Relaxed structures from a DFT study of a Si vacancy near the interface of SiO2 on the polar faces of 4H-SiC

They can include metastable forms and reference structures, such as a clean host or a free molecule. Learned potentials proposed many of the starting structures, and made any amorphous part.

A periodic cell (C91H8O63Si119, charge +1, net moment 1 μB), relaxed in r2SCAN:
281
Lattice="11.0972 0 0 -0.4268 11.089 0 -0.8096 0.6209 25.9901" pbc="T T T"
C 4.047 4.628 0.486
C 4.923 1.632 0.637
C 3.159 7.621 0.609
C 7.954 1.038 0.72
C 1.878 2.379 0.748
C 0.935 5.287 0.674
C 6.152 6.86 0.686
C 8.27 9.025 0.692
C 2.311 10.557 0.746
C 10.843 0.11 0.751
C 10 3.045 0.768
C 7.026 3.881 0.757
C 9.173 6.062 0.792
C 0.179 8.291 0.79
C 5.296 9.817 0.762
Si 2.735 5.851 1.124
Si 3.617 2.895 1.223
Si 6.583 2.17 1.336
Si 5.714 5.137 1.27
Si 7.843 7.325 1.343
Si 4.863 8.07 1.312
Si 1.892 8.818 1.332
Si 7.024 10.318 1.26
Si 1.452 0.657 1.368
Si 0.591 3.572 1.367
Si 8.729 4.313 1.378
Si -0.233 6.591 1.415
Si 9.976 9.501 1.367
Si 4.024 11.04 1.351
Si 9.625 1.362 1.484
C 2.535 5.773 3.011
C 5.864 4.972 3.127
C 6.598 2.138 3.223
C 3.617 2.889 3.155
C 0.61 3.597 3.247
C 7.883 7.318 3.225
C 4.926 8.256 3.157
C 1.904 8.807 3.223
C 7.043 10.319 3.181
C 4.031 11.042 3.233
C 1.465 0.664 3.251
C 9.601 1.387 3.32
C 8.744 4.35 3.251
C -0.223 6.567 3.267
C 10.001 9.521 3.25
Si 2.343 4.109 3.821
Si 6.608 8.57 3.849
Si 6.167 0.418 3.861
Si 3.176 1.176 3.856
Si 0.207 1.887 3.914
Si 8.298 2.63 3.886
Si 5.293 3.369 3.854
Si 10.453 4.842 3.885
Si 7.45 5.605 3.865
Si 1.506 7.088 3.851
Si 9.585 7.811 3.885
Si 3.589 9.311 3.878
Si 0.617 10.026 3.877
Si 8.731 10.753 3.895
C 5.317 3.37 5.743
C 2.346 4.122 5.724
C 7.458 5.595 5.745
C 1.495 7.075 5.738
C 6.605 8.57 5.737
C 6.173 0.413 5.751
C 3.185 1.174 5.757
C 0.204 1.896 5.788
C 8.3 2.63 5.766
C 10.45 4.849 5.762
C 9.59 7.807 5.764
C 3.607 9.311 5.762
C 0.625 10.029 5.771
C 8.73 10.756 5.775
C 4.472 6.348 5.92
Si 1.483 0.668 6.407
Si 9.584 1.395 6.389
Si 6.593 2.131 6.382
Si 3.615 2.891 6.392
Si 0.642 3.625 6.382
Si 8.739 4.357 6.375
Si 5.758 5.092 6.354
Si 2.748 5.838 6.375
Si -0.213 6.577 6.373
Si 7.873 7.328 6.371
Si 4.899 8.095 6.37
Si 1.91 8.799 6.397
Si 10.016 9.533 6.402
Si 7.025 10.282 6.401
Si 4.039 11.031 6.397
C 8.738 4.358 8.249
C 5.735 5.111 8.249
C -0.209 6.584 8.247
C 7.868 7.335 8.241
C 1.483 0.672 8.293
C 9.582 1.393 8.259
C 6.587 2.127 8.262
C 3.617 2.888 8.286
C 0.648 3.63 8.258
C 2.759 5.843 8.284
C 4.893 8.073 8.274
C 1.91 8.799 8.282
C 10.015 9.537 8.283
C 7.02 10.284 8.29
C 4.038 11.026 8.29
Si 7.003 3.855 8.847
Si 9.168 6.115 8.836
Si 7.881 0.92 8.926
Si 4.887 1.655 8.949
Si 1.913 2.402 8.933
Si 10.045 3.107 8.86
Si 4.038 4.61 8.923
Si 1.052 5.347 8.92
Si 6.17 6.834 8.896
Si 3.193 7.569 8.923
Si 0.202 8.303 8.911
Si 8.302 9.049 8.914
Si 5.315 9.794 8.934
Si 2.335 10.525 8.924
Si -0.659 11.268 8.917
C 10.055 3.098 10.719
C 6.989 3.851 10.696
C 9.165 6.122 10.682
C 7.882 0.926 10.833
C 1.911 2.413 10.835
C 4.041 4.613 10.828
C 1.054 5.346 10.827
C 6.17 6.833 10.791
C 3.196 7.571 10.827
C 0.196 8.298 10.798
C 8.299 9.048 10.805
C 5.313 9.789 10.834
C 2.33 10.527 10.809
C -0.665 11.277 10.806
C 4.883 1.654 10.874
Si 8.735 4.359 11.118
Si 1.475 0.679 11.423
Si 5.774 5.097 11.404
Si -0.256 6.565 11.413
Si 7.884 7.303 11.404
Si 1.899 8.803 11.433
Si 10.016 9.546 11.412
Si 9.59 1.429 11.469
Si 6.608 2.166 11.466
Si 3.603 2.905 11.513
Si 0.606 3.625 11.471
Si 2.767 5.848 11.468
Si 4.904 8.064 11.477
Si 7.024 10.283 11.456
Si 4.023 11.002 11.493
C 8.741 4.34 12.841
C 1.479 0.68 13.277
C 5.818 5.082 13.282
C -0.283 6.537 13.313
C 7.903 7.273 13.298
C 1.88 8.799 13.305
C 10.019 9.561 13.28
C 7.023 10.282 13.341
C 9.587 1.455 13.443
C 6.622 2.178 13.396
C 0.567 3.628 13.42
C 2.785 5.862 13.371
C 4.922 8.057 13.417
C 4.021 10.982 13.41
C 3.585 2.924 13.472
Si 7.638 5.441 13.818
Si 8.357 2.882 13.902
Si 10.197 4.796 13.871
Si 4.556 6.301 13.941
Si 1.423 7.076 13.914
Si 9.598 7.819 13.868
Si 0.62 10.049 13.903
Si 8.731 10.781 13.949
Si 6.169 0.429 13.981
Si 3.166 1.15 13.977
Si 0.228 1.877 14.01
Si 5.349 3.415 13.98
Si 6.664 8.53 13.982
Si 3.557 9.218 14.049
Si 2.248 4.198 14.059
C 8.72 4.411 15.166
H 1.261 7.151 15.36
O 9.539 7.953 15.498
O 0.673 10.218 15.548
O 6.049 0.431 15.594
O 2.961 1.032 15.607
O 5.511 3.626 15.61
O 4.792 6.164 15.568
O 6.99 8.569 15.613
O 8.736 10.526 15.58
O 0.433 1.666 15.668
O 1.99 4.483 15.672
O 3.326 8.941 15.663
Si 1.535 0.551 16.239
Si 8.487 9.015 16.153
H 8.7 4.452 16.252
Si 5.183 4.914 16.54
H 10.4 1.756 17.113
Si 2.394 5.132 17.113
O 2.438 6.748 17.107
Si 3.076 8.244 17.126
Si 6.217 0.746 17.157
O 7.443 1.785 17.312
O 3.874 4.566 17.422
O 6.272 5.283 17.669
O 8.754 8.968 17.719
O 4.881 1.453 17.759
O 4.54 8.175 17.794
O 1.225 11.511 17.839
O 6.079 10.404 17.874
O 10.007 1.524 17.966
O 2.087 9.108 18.073
O 1.491 4.575 18.336
Si 8.596 2.155 18.384
O 8.718 3.777 18.513
Si 5.576 9.064 18.644
O 8.948 6.484 18.698
Si 8.388 7.987 18.949
Si 1.473 10.327 18.948
O 6.776 8.063 19.055
Si 4.554 2.214 19.157
O 2.99 2.598 19.29
Si 5.881 5.039 19.266
O 5.487 3.483 19.424
Si 8.7 5.079 19.481
O 0.054 10.02 19.647
Si 1.876 3.696 19.658
H 4.83 5.934 19.74
O 8.138 1.458 19.775
O 4.846 9.551 19.987
O 7.229 5.232 20.144
O 0.523 2.987 20.204
O 2.496 10.667 20.18
O 4.963 1.161 20.306
O 9.044 8.583 20.287
O 9.802 4.87 20.639
Si 4.049 10.761 20.675
Si 10.082 9.7 20.814
O 2.423 4.652 20.881
Si 8.655 1.17 21.272
Si -0.526 3.6 21.29
O 9.241 10.991 21.308
O 9.507 2.479 21.729
O 1.039 6.705 21.75
O -0.235 9.044 22.078
O 7.343 0.931 22.214
Si 1.634 5.252 22.168
O 4.508 10.659 22.23
O 0.393 4.225 22.499
Si 0.179 7.647 22.744
Si 5.614 11.518 23.059
O 9.94 6.809 23.183
O 2.515 5.516 23.506
O 5.217 1.563 23.836
O 1.122 7.913 24.047
O 8.797 4.458 24.084
O 4.106 3.698 24.213
O 9.76 2.034 24.309
O 5.076 5.986 24.302
O 3.927 8.178 24.257
O 6.677 8.239 24.273
O 2.381 10.115 24.322
O 8.704 10.373 24.328
O 6.151 10.647 24.303
O -0.008 11.235 24.325
O 2.611 1.586 24.361
Si 9.559 5.875 24.433
Si 3.672 5.174 24.583
Si 4.067 2.202 24.737
Si 2.429 8.559 24.744
Si 5.314 7.512 24.8
Si 7.31 9.669 24.823
Si 1.492 11.318 24.889
Si 9.626 11.626 24.872
Si 8.784 3.119 25.027
O 7.438 2.128 25.318
O -0.129 5.651 25.257
O 8.538 6.763 25.345
H 0.99 3.01 25.642
H 6.246 4.496 25.651
H -0.646 8.869 25.685
H 4.459 10.448 25.658

A periodic cell (C91H8O63Si119, charge -1, net moment 1 μB), relaxed in r2SCAN:
281
Lattice="11.0972 0 0 -0.4268 11.089 0 -0.8096 0.6209 25.9901" pbc="T T T"
C 4.054 4.63 0.49
C 4.928 1.631 0.643
C 3.163 7.62 0.615
C 7.952 1.035 0.736
C 0.95 5.29 0.681
C 6.151 6.86 0.69
C 8.271 9.023 0.699
C 10.845 0.11 0.759
C 1.882 2.378 0.754
C 10.004 3.048 0.775
C 7.026 3.886 0.758
C 9.172 6.065 0.809
C 0.179 8.287 0.798
C 5.296 9.81 0.767
C 2.313 10.555 0.752
Si 2.733 5.845 1.128
Si 3.623 2.898 1.233
Si 6.591 2.176 1.35
Si 5.723 5.136 1.302
Si 4.868 8.066 1.348
Si 1.895 8.811 1.342
Si 7.023 10.314 1.276
Si 1.457 0.658 1.377
Si 0.599 3.576 1.374
Si 8.725 4.316 1.389
Si -0.231 6.578 1.423
Si 7.842 7.317 1.355
Si 9.978 9.496 1.376
Si 4.032 11.035 1.363
Si 9.625 1.363 1.492
C 2.534 5.776 3.001
C 5.825 5.013 3.144
C 6.592 2.14 3.235
C 3.62 2.894 3.158
C 7.876 7.319 3.233
C 4.91 8.2 3.179
C 1.905 8.807 3.228
C 7.042 10.31 3.192
C 4.028 11.04 3.241
C 1.467 0.666 3.256
C 9.601 1.387 3.327
C 0.613 3.597 3.253
C 8.741 4.356 3.261
C -0.229 6.572 3.278
C 10 9.521 3.256
Si 5.302 3.399 3.847
Si 2.348 4.118 3.812
Si 1.508 7.079 3.843
Si 6.58 8.554 3.842
Si 6.17 0.42 3.856
Si 3.185 1.179 3.852
Si 0.207 1.891 3.913
Si 8.294 2.635 3.884
Si 10.448 4.842 3.883
Si 7.42 5.602 3.856
Si 9.576 7.803 3.882
Si 3.611 9.288 3.871
Si 0.621 10.023 3.875
Si 8.725 10.751 3.893
C 5.318 3.379 5.746
C 2.348 4.128 5.724
C 7.453 5.596 5.748
C 1.498 7.074 5.738
C 6.601 8.57 5.741
C 6.173 0.416 5.754
C 3.186 1.176 5.759
C 0.204 1.899 5.791
C 8.3 2.632 5.769
C 10.449 4.85 5.766
C 9.589 7.808 5.768
C 3.61 9.31 5.764
C 0.625 10.03 5.773
C 8.729 10.758 5.778
C 4.473 6.352 5.866
Si 5.728 5.125 6.34
Si 1.486 0.67 6.398
Si 9.582 1.398 6.382
Si 6.587 2.14 6.373
Si 3.619 2.9 6.379
Si 0.649 3.633 6.373
Si 8.731 4.364 6.367
Si 2.789 5.853 6.354
Si -0.208 6.579 6.363
Si 7.865 7.327 6.36
Si 4.89 8.056 6.352
Si 1.916 8.797 6.383
Si 10.014 9.532 6.394
Si 7.018 10.276 6.392
Si 4.04 11.026 6.386
C -0.209 6.584 8.247
C 7.868 7.335 8.242
C 1.484 0.673 8.293
C 9.583 1.395 8.26
C 6.588 2.129 8.264
C 3.618 2.891 8.286
C 0.649 3.631 8.259
C 8.738 4.359 8.253
C 5.741 5.107 8.254
C 2.756 5.843 8.284
C 4.895 8.081 8.278
C 1.911 8.799 8.281
C 10.016 9.538 8.284
C 7.021 10.285 8.291
C 4.039 11.027 8.291
Si 10.045 3.111 8.85
Si 6.999 3.861 8.842
Si 9.166 6.117 8.827
Si 7.879 0.921 8.915
Si 4.887 1.658 8.936
Si 1.916 2.406 8.921
Si 4.041 4.617 8.911
Si 1.059 5.35 8.909
Si 6.164 6.834 8.884
Si 3.198 7.567 8.91
Si 0.203 8.303 8.9
Si 8.3 9.048 8.903
Si 5.314 9.789 8.925
Si 2.337 10.525 8.914
Si -0.659 11.269 8.907
C 10.056 3.098 10.717
C 6.992 3.849 10.699
C 9.166 6.122 10.682
C 7.883 0.926 10.833
C 1.912 2.413 10.835
C 4.042 4.614 10.83
C 1.053 5.346 10.828
C 6.17 6.833 10.793
C 3.196 7.572 10.827
C 0.197 8.299 10.797
C 8.3 9.049 10.805
C 5.315 9.792 10.837
C 2.331 10.528 10.809
C -0.663 11.277 10.805
C 4.885 1.655 10.874
Si 8.737 4.357 11.11
Si 1.477 0.679 11.414
Si 5.775 5.096 11.394
Si -0.254 6.564 11.403
Si 7.885 7.302 11.394
Si 1.901 8.802 11.422
Si 10.017 9.546 11.402
Si 7.025 10.284 11.447
Si 9.592 1.429 11.456
Si 6.611 2.167 11.456
Si 3.606 2.906 11.501
Si 0.608 3.625 11.46
Si 2.768 5.848 11.457
Si 4.905 8.064 11.465
Si 4.026 11.003 11.483
C 8.744 4.343 12.838
C 1.48 0.68 13.276
C 5.819 5.083 13.282
C -0.282 6.538 13.311
C 7.904 7.275 13.297
C 1.881 8.8 13.303
C 10.02 9.562 13.277
C 7.025 10.283 13.341
C 9.588 1.456 13.442
C 6.623 2.179 13.396
C 0.569 3.629 13.421
C 2.786 5.862 13.37
C 4.922 8.058 13.418
C 4.022 10.984 13.41
C 3.586 2.924 13.472
Si 7.64 5.442 13.81
Si 8.359 2.882 13.893
Si 10.2 4.797 13.864
Si 4.556 6.302 13.932
Si 1.424 7.076 13.905
Si 9.599 7.819 13.86
Si 0.622 10.048 13.895
Si 8.733 10.782 13.941
Si 6.171 0.43 13.972
Si 3.167 1.151 13.971
Si 0.229 1.878 14.002
Si 5.351 3.415 13.971
Si 2.251 4.198 14.05
Si 6.665 8.53 13.974
Si 3.559 9.22 14.039
C 8.723 4.411 15.163
H 1.265 7.152 15.353
O 9.541 7.952 15.495
O 0.675 10.215 15.546
O 6.054 0.431 15.591
O 2.961 1.032 15.607
O 5.511 3.624 15.609
O 4.789 6.166 15.567
O 6.99 8.569 15.612
O 8.737 10.526 15.578
O 0.431 1.663 15.668
O 1.998 4.481 15.672
O 3.328 8.947 15.662
Si 8.488 9.014 16.142
Si 1.535 0.549 16.231
H 8.702 4.452 16.249
Si 5.186 4.915 16.531
H 10.394 1.747 17.092
Si 2.4 5.133 17.107
O 2.443 6.749 17.111
Si 3.079 8.246 17.118
Si 6.217 0.749 17.15
O 7.442 1.788 17.318
O 3.881 4.571 17.425
O 6.275 5.283 17.663
O 8.754 8.965 17.712
O 4.88 1.457 17.752
O 4.543 8.178 17.792
O 1.226 11.506 17.835
O 6.078 10.409 17.876
O 10.01 1.531 17.955
O 2.092 9.106 18.075
O 1.498 4.581 18.334
Si 8.6 2.153 18.386
O 8.718 3.775 18.521
Si 5.576 9.068 18.642
O 8.947 6.483 18.7
Si 8.39 7.99 18.944
Si 1.477 10.326 18.947
O 6.777 8.068 19.052
Si 4.554 2.215 19.152
O 2.992 2.604 19.287
Si 5.882 5.039 19.258
O 5.491 3.482 19.418
Si 8.701 5.078 19.487
Si 1.879 3.705 19.66
H 4.83 5.933 19.733
O 0.061 10.017 19.651
O 8.151 1.449 19.774
O 4.845 9.552 19.984
O 7.227 5.234 20.14
O 0.523 2.995 20.195
O 2.502 10.671 20.176
O 4.967 1.161 20.296
O 9.047 8.586 20.279
O 9.802 4.87 20.642
Si 4.055 10.764 20.681
Si 10.09 9.693 20.823
O 2.427 4.656 20.881
Si 8.659 1.165 21.278
Si -0.519 3.601 21.296
O 9.247 10.987 21.305
O 9.514 2.476 21.718
O 1.034 6.695 21.755
O -0.232 9.027 22.077
O 7.34 0.933 22.204
Si 1.645 5.251 22.184
O 4.519 10.665 22.227
O 0.407 4.213 22.496
Si 0.179 7.634 22.766
Si 5.619 11.525 23.075
O 9.936 6.801 23.188
O 2.529 5.513 23.507
O 5.213 1.575 23.824
O 1.131 7.908 24.049
O 8.8 4.452 24.08
O 4.1 3.698 24.209
O 9.753 2.032 24.309
O 5.075 5.993 24.296
O 3.926 8.18 24.256
O 6.665 8.253 24.269
O 2.367 10.111 24.316
O 8.704 10.376 24.329
O 6.163 10.657 24.305
O -0.007 11.247 24.327
O 2.621 1.578 24.36
Si 9.552 5.872 24.455
Si 3.681 5.174 24.61
Si 4.07 2.206 24.755
Si 5.312 7.514 24.821
Si 2.435 8.56 24.767
Si 7.312 9.668 24.842
Si 1.493 11.317 24.904
Si 9.626 11.628 24.889
Si 8.783 3.12 25.044
O -0.131 5.643 25.25
O 7.438 2.13 25.322
O 8.521 6.759 25.344
H 0.994 3.009 25.649
H 6.259 4.487 25.654
H -0.648 8.866 25.693
H 4.457 10.454 25.665

A periodic cell (C91H8O63Si119, net moment 2 μB), relaxed in r2SCAN:
281
Lattice="11.0972 0 0 -0.4268 11.089 0 -0.8096 0.6209 25.9901" pbc="T T T"
C 4.055 4.627 0.484
C 4.929 1.627 0.64
C 3.162 7.617 0.606
C 7.957 1.029 0.731
C 7.036 3.876 0.745
C 0.95 5.288 0.679
C 6.155 6.856 0.68
C 8.273 9.019 0.694
C 2.315 10.552 0.749
C 10.848 0.106 0.755
C 1.885 2.375 0.751
C 10.008 3.042 0.772
C 9.175 6.061 0.803
C 0.18 8.284 0.795
C 5.298 9.806 0.772
Si 2.734 5.842 1.121
Si 3.625 2.894 1.225
Si 6.594 2.168 1.338
Si 5.731 5.126 1.263
Si 7.847 7.315 1.345
Si 4.865 8.055 1.314
Si 1.894 8.811 1.334
Si 7.029 10.31 1.267
Si 1.457 0.655 1.371
Si 0.601 3.572 1.368
Si 8.734 4.31 1.379
Si -0.23 6.577 1.418
Si 9.98 9.494 1.369
Si 4.03 11.033 1.355
Si 9.629 1.358 1.487
C 2.545 5.786 3.003
C 5.867 4.985 3.113
C 6.598 2.138 3.228
C 3.622 2.892 3.156
C 0.618 3.598 3.25
C 7.879 7.317 3.229
C 4.914 8.217 3.164
C 1.901 8.806 3.226
C 7.038 10.306 3.189
C 4.032 11.034 3.237
C 1.468 0.665 3.253
C 9.602 1.383 3.323
C 8.749 4.349 3.254
C -0.229 6.571 3.275
C 10 9.52 3.253
Si 5.302 3.379 3.845
Si 2.349 4.117 3.812
Si 1.5 7.08 3.842
Si 6.606 8.556 3.85
Si 6.172 0.418 3.857
Si 3.182 1.177 3.853
Si 0.209 1.89 3.912
Si 8.3 2.63 3.883
Si 10.454 4.841 3.882
Si 7.451 5.599 3.854
Si 9.582 7.804 3.882
Si 3.589 9.299 3.879
Si 0.617 10.025 3.876
Si 8.729 10.749 3.894
C 5.317 3.38 5.742
C 2.349 4.129 5.724
C 7.455 5.597 5.743
C 1.495 7.077 5.738
C 6.601 8.571 5.742
C 6.173 0.417 5.753
C 3.186 1.178 5.758
C 0.204 1.899 5.789
C 8.301 2.632 5.766
C 10.45 4.85 5.764
C 9.588 7.809 5.767
C 3.607 9.312 5.766
C 0.625 10.031 5.772
C 8.729 10.758 5.777
C 4.47 6.36 5.947
Si 1.484 0.671 6.403
Si 9.584 1.398 6.386
Si 6.591 2.138 6.377
Si 3.616 2.899 6.386
Si 0.645 3.631 6.377
Si 8.736 4.361 6.371
Si 5.753 5.103 6.357
Si 2.752 5.846 6.38
Si -0.213 6.58 6.368
Si 7.87 7.329 6.368
Si 4.897 8.095 6.383
Si 1.909 8.8 6.393
Si 10.014 9.534 6.399
Si 7.022 10.283 6.398
Si 4.039 11.034 6.393
C -0.21 6.586 8.248
C 7.867 7.337 8.243
C 1.483 0.675 8.294
C 9.582 1.397 8.26
C 6.587 2.131 8.262
C 3.617 2.893 8.286
C 0.649 3.633 8.259
C 8.737 4.361 8.251
C 5.737 5.112 8.256
C 2.755 5.846 8.292
C 4.894 8.083 8.287
C 1.909 8.802 8.283
C 10.015 9.54 8.285
C 7.02 10.287 8.292
C 4.038 11.03 8.291
Si 7.001 3.86 8.847
Si 9.166 6.119 8.833
Si 7.88 0.924 8.921
Si 4.886 1.66 8.944
Si 1.914 2.407 8.928
Si 10.045 3.111 8.855
Si 4.037 4.615 8.922
Si 1.052 5.35 8.92
Si 6.168 6.838 8.896
Si 3.193 7.573 8.923
Si 0.201 8.305 8.907
Si 8.3 9.052 8.91
Si 5.314 9.798 8.936
Si 2.335 10.529 8.921
Si -0.66 11.271 8.913
C 10.055 3.101 10.718
C 6.989 3.853 10.699
C 9.165 6.125 10.684
C 7.882 0.929 10.834
C 1.911 2.415 10.836
C 4.041 4.616 10.832
C 1.052 5.348 10.83
C 6.169 6.836 10.795
C 3.195 7.574 10.831
C 0.196 8.301 10.799
C 8.299 9.051 10.806
C 5.314 9.794 10.839
C 2.33 10.53 10.81
C -0.665 11.28 10.806
C 4.883 1.658 10.875
Si 8.737 4.36 11.116
Si 1.475 0.681 11.42
Si 5.774 5.098 11.401
Si -0.256 6.567 11.41
Si 7.885 7.305 11.401
Si 1.899 8.805 11.43
Si 10.016 9.549 11.409
Si 9.59 1.432 11.463
Si 6.609 2.169 11.463
Si 3.604 2.908 11.509
Si 0.606 3.627 11.467
Si 2.767 5.85 11.465
Si 4.904 8.067 11.475
Si 7.024 10.286 11.454
Si 4.024 11.006 11.49
C 8.741 4.344 12.841
C 1.479 0.683 13.278
C 5.817 5.085 13.284
C -0.284 6.54 13.314
C 7.903 7.277 13.3
C 1.88 8.802 13.305
C 10.018 9.565 13.28
C 7.024 10.285 13.343
C 9.587 1.458 13.444
C 6.621 2.181 13.397
C 0.567 3.631 13.422
C 2.785 5.864 13.373
C 4.921 8.06 13.42
C 4.02 10.986 13.412
C 3.585 2.926 13.473
Si 7.638 5.444 13.815
Si 8.358 2.884 13.898
Si 10.198 4.799 13.868
Si 4.555 6.304 13.938
Si 1.423 7.079 13.911
Si 9.598 7.822 13.866
Si 0.62 10.051 13.9
Si 8.732 10.784 13.946
Si 6.17 0.432 13.977
Si 3.165 1.153 13.976
Si 0.228 1.879 14.007
Si 5.349 3.417 13.977
Si 6.664 8.532 13.98
Si 3.557 9.221 14.046
Si 2.249 4.2 14.055
C 8.721 4.413 15.166
H 1.261 7.154 15.358
O 9.54 7.955 15.498
O 0.674 10.219 15.548
O 6.051 0.432 15.594
O 2.96 1.034 15.608
O 5.509 3.627 15.611
O 4.789 6.167 15.57
O 6.989 8.572 15.614
O 8.736 10.528 15.58
O 0.431 1.666 15.669
O 1.994 4.483 15.673
O 3.326 8.946 15.664
Si 8.487 9.017 16.149
Si 1.534 0.552 16.237
H 8.701 4.453 16.252
Si 5.183 4.916 16.537
H 10.396 1.751 17.103
Si 2.396 5.133 17.111
O 2.438 6.75 17.11
Si 3.077 8.246 17.123
Si 6.216 0.748 17.155
O 7.441 1.787 17.316
O 3.877 4.57 17.426
O 6.273 5.283 17.668
O 8.754 8.967 17.717
O 4.879 1.454 17.757
O 4.541 8.176 17.793
O 1.225 11.51 17.838
O 6.077 10.407 17.876
O 10.007 1.526 17.96
O 2.089 9.108 18.075
O 1.493 4.577 18.334
Si 8.597 2.154 18.387
O 8.718 3.775 18.518
Si 5.575 9.066 18.644
O 8.947 6.483 18.699
Si 8.388 7.988 18.947
Si 1.475 10.328 18.948
O 6.776 8.065 19.054
Si 4.553 2.215 19.156
O 2.99 2.6 19.288
Si 5.881 5.039 19.264
O 5.487 3.483 19.423
Si 8.7 5.078 19.485
O 0.057 10.018 19.65
Si 1.876 3.699 19.658
H 4.83 5.934 19.739
O 8.144 1.452 19.776
O 4.844 9.551 19.986
O 7.228 5.232 20.143
O 0.522 2.99 20.199
O 2.498 10.669 20.18
O 4.964 1.161 20.302
O 9.044 8.585 20.284
O 9.802 4.87 20.641
Si 4.052 10.762 20.679
Si 10.085 9.695 20.818
O 2.425 4.653 20.88
Si 8.658 1.167 21.276
Si -0.523 3.6 21.293
O 9.245 10.989 21.307
O 9.51 2.477 21.724
O 1.035 6.698 21.75
O -0.235 9.033 22.078
O 7.343 0.928 22.211
Si 1.639 5.25 22.174
O 4.514 10.661 22.23
O 0.401 4.217 22.497
Si 0.176 7.637 22.753
Si 5.618 11.519 23.069
O 9.938 6.801 23.186
O 2.524 5.515 23.503
O 5.217 1.568 23.831
O 1.126 7.908 24.045
O 8.8 4.452 24.084
O 4.101 3.694 24.208
O 9.764 2.031 24.309
O 5.077 5.986 24.293
O 3.928 8.176 24.252
O 6.672 8.246 24.263
O 2.377 10.111 24.317
O 8.704 10.373 24.327
O 6.156 10.65 24.308
O -0.006 11.235 24.326
O 2.617 1.578 24.36
Si 9.557 5.872 24.447
Si 3.676 5.171 24.592
Si 4.07 2.201 24.745
Si 2.432 8.556 24.75
Si 5.316 7.51 24.802
Si 7.313 9.666 24.83
Si 1.494 11.314 24.895
Si 9.628 11.625 24.88
Si 8.789 3.116 25.036
O 7.447 2.12 25.32
O -0.128 5.64 25.251
O 8.528 6.76 25.343
H 0.996 3.007 25.645
H 6.269 4.475 25.641
H -0.646 8.863 25.689
H 4.458 10.436 25.669
